Relaxed crystal structures

BaAg3Sb2 (C2/m), relaxed in r2SCAN+rVV10:
{"group": "C2/m", "cell": {"a": 17.511, "b": 4.648, "c": 8.31, "beta": 114.95}, "sites": [["Ba", "4i", 0.1457, 0, 0.0712], ["Ag", "4i", 0.0411, 0, 0.3873], ["Ag", "4i", 0.3057, 0, 0.538], ["Ag", "4i", 0.4101, 0, 0.3499], ["Sb", "4i", 0.1935, 0, 0.698], ["Sb", "4i", 0.4768, 0, 0.808]]}

CsCu4Sb3 (P4/mmm), relaxed in r2SCAN+rVV10:
{"group": "P4/mmm", "cell": {"a": 3.715, "c": 13.033}, "sites": [["Cs", "1a", 0, 0, 0], ["Sb", "1b", 0, 0, 0.5], ["Sb", "2h", 0.5, 0.5, 0.2138], ["Cu", "4i", 0, 0.5, 0.3537]]}

Cs2Au3Sb3 (C2), relaxed in r2SCAN+rVV10:
{"group": "C2", "cell": {"a": 13.787, "b": 5.493, "c": 10.86, "beta": 139.05}, "sites": [["Cs", "4c", 0.1083, 0, 0.2989], ["Au", "2a", 0, 0.532, 0], ["Au", "4c", 0.2663, 0.2134, 0.0104], ["Sb", "4c", 0.7874, -0.0449, 0.2466], ["Sb", "2b", 0, 0.3451, 0.5]]}

CsBaAu2Sb2 (P-3m1), relaxed in r2SCAN+rVV10:
{"group": "P-3m1", "cell": {"a": 4.668, "c": 10.735}, "sites": [["Ba", "1a", 0, 0, 0], ["Cs", "1b", 0, 0, 0.5], ["Au", "2d", "1/3", "2/3", 0.2206], ["Sb", "2d", "2/3", "1/3", 0.2305]]}

Rb6IrAu5Sb4 (P2/m), relaxed in r2SCAN+rVV10:
{"group": "P2/m", "cell": {"a": 10.759, "b": 6.558, "c": 8.004, "beta": 114.75}, "sites": [["Ir", "1b", 0, 0.5, 0], ["Au", "1d", 0.5, 0, 0], ["Au", "4o", 0.2109, 0.2752, -0.0394], ["Sb", "2m", 0.7525, 0, 0.2569], ["Sb", "2n", 0.2442, 0.5, 0.2666], ["Rb", "2m", 0.0902, 0, 0.2448], ["Rb", "2n", 0.575, 0.5, 0.2383], ["Rb", "1g", 0.5, 0, 0.5], ["Rb", "1f", 0, 0.5, 0.5]]}

Rb6PtAu5SnSb3 (Pm), relaxed in r2SCAN+rVV10:
{"group": "Pm", "cell": {"a": 10.919, "b": 6.552, "c": 7.969, "beta": 114.52}, "sites": [["Pt", "1b", 0, 0.5, 0], ["Au", "1a", 0.5204, 0, 0.0045], ["Au", "2c", 0.2017, 0.2823, -0.044], ["Au", "2c", 0.7764, 0.269, 0.0336], ["Sb", "1a", 0.7646, 0, 0.2765], ["Sb", "1a", 0.2652, 0, 0.7708], ["Sn", "1b", 0.2413, 0.5, 0.2744], ["Sb", "1b", 0.7486, 0.5, 0.7401], ["Rb", "1a", 0.0907, 0, 0.2547], ["Rb", "1a", 0.9133, 0, 0.7673], ["Rb", "1b", 0.5741, 0.5, 0.246], ["Rb", "1b", 0.4236, 0.5, 0.7705], ["Rb", "1a", 0.5179, 0, 0.5324], ["Rb", "1b", -0.0108, 0.5, 0.4982]]}

K2Ca4AuSnSb2 (I4/mmm), relaxed in r2SCAN+rVV10:
{"group": "I4/mmm", "cell": {"a": 5.127, "c": 25.007}, "sites": [["Sn", "2a", 0, 0, 0], ["Au", "2b", 0, 0, 0.5], ["Ca", "8g", 0, 0.5, 0.0779], ["K", "4e", 0, 0, 0.2053], ["Sb", "4e", 0, 0, 0.3477]]}

Cs2Ca6Au2SnSb3 (P4mm), relaxed in r2SCAN+rVV10:
{"group": "P4mm", "cell": {"a": 5.262, "c": 16.506}, "sites": [["Ca", "2c", 0.5, 0, 0.5], ["Ca", "2c", 0.5, 0, 0.7253], ["Ca", "2c", 0.5, 0, 0.2759], ["Sn", "1a", 0, 0, 0.6169], ["Au", "1b", 0.5, 0.5, 0.6124], ["Sb", "1b", 0.5, 0.5, 0.3813], ["Au", "1a", 0, 0, 0.3974], ["Sb", "1b", 0.5, 0.5, 0.8333], ["Sb", "1a", 0, 0, 0.1675], ["Cs", "1a", 0, 0, 0.927], ["Cs", "1b", 0.5, 0.5, 0.0707]]}

Cs2Ca6Au2PbSb3 (P4mm), relaxed in r2SCAN+rVV10:
{"group": "P4mm", "cell": {"a": 5.266, "c": 16.567}, "sites": [["Ca", "2c", 0.5, 0, 0.5], ["Ca", "2c", 0.5, 0, 0.7278], ["Ca", "2c", 0.5, 0, 0.2768], ["Pb", "1a", 0, 0, 0.6186], ["Au", "1b", 0.5, 0.5, 0.6136], ["Sb", "1b", 0.5, 0.5, 0.3822], ["Au", "1a", 0, 0, 0.3964], ["Sb", "1b", 0.5, 0.5, 0.8354], ["Sb", "1a", 0, 0, 0.1688], ["Cs", "1a", 0, 0, 0.9292], ["Cs", "1b", 0.5, 0.5, 0.0725]]}

Cs2Yb6Au2SnSb3 (P4mm), relaxed in r2SCAN+rVV10:
{"group": "P4mm", "cell": {"a": 5.201, "c": 16.374}, "sites": [["Yb", "2c", 0.5, 0, 0.5], ["Yb", "2c", 0.5, 0, 0.7189], ["Yb", "2c", 0.5, 0, 0.2795], ["Sn", "1a", 0, 0, 0.6131], ["Au", "1b", 0.5, 0.5, 0.608], ["Sb", "1b", 0.5, 0.5, 0.3834], ["Au", "1a", 0, 0, 0.3964], ["Sb", "1b", 0.5, 0.5, 0.8298], ["Sb", "1a", 0, 0, 0.1685], ["Cs", "1a", 0, 0, 0.924], ["Cs", "1b", 0.5, 0.5, 0.0712]]}

Cs2Ca6Ag2SnSb3 (P4mm), relaxed in r2SCAN+rVV10:
{"group": "P4mm", "cell": {"a": 5.301, "c": 16.412}, "sites": [["Ca", "2c", 0.5, 0, 0.5], ["Ca", "2c", 0.5, 0, 0.7258], ["Ca", "2c", 0.5, 0, 0.2738], ["Sn", "1a", 0, 0, 0.6162], ["Ag", "1b", 0.5, 0.5, 0.615], ["Sb", "1b", 0.5, 0.5, 0.381], ["Ag", "1a", 0, 0, 0.3907], ["Sb", "1b", 0.5, 0.5, 0.8317], ["Sb", "1a", 0, 0, 0.1673], ["Cs", "1a", 0, 0, 0.9258], ["Cs", "1b", 0.5, 0.5, 0.0696]]}

Cs2Ca6Au2PbSb3 (P4mm), relaxed in r2SCAN+rVV10:
{"group": "P4mm", "cell": {"a": 5.194, "c": 16.982}, "sites": [["Ca", "2c", 0.5, 0, 0.5], ["Ca", "2c", 0.5, 0, 0.7066], ["Ca", "2c", 0.5, 0, 0.2542], ["Au", "1a", 0, 0, 0.6028], ["Au", "1b", 0.5, 0.5, 0.6021], ["Sb", "1b", 0.5, 0.5, 0.3714], ["Pb", "1a", 0, 0, 0.3827], ["Sb", "1b", 0.5, 0.5, 0.8153], ["Sb", "1a", 0, 0, 0.1439], ["Cs", "1a", 0, 0, 0.9091], ["Cs", "1b", 0.5, 0.5, 0.0488]]}

Cs2Ca6Au2PbSb3 (I4mm), relaxed in r2SCAN+rVV10:
{"group": "I4mm", "cell": {"a": 5.277, "c": 33.064}, "sites": [["Ca", "4b", 0, 0.5, 0], ["Ca", "4b", 0, 0.5, 0.1144], ["Ca", "4b", 0, 0.5, 0.8876], ["Au", "2a", 0, 0, 0.5537], ["Au", "2a", 0, 0, 0.4491], ["Pb", "2a", 0, 0, 0.0607], ["Sb", "2a", 0, 0, 0.9389], ["Sb", "2a", 0, 0, 0.6679], ["Sb", "2a", 0, 0, 0.3347], ["Cs", "2a", 0, 0, 0.2144], ["Cs", "2a", 0, 0, 0.7862]]}
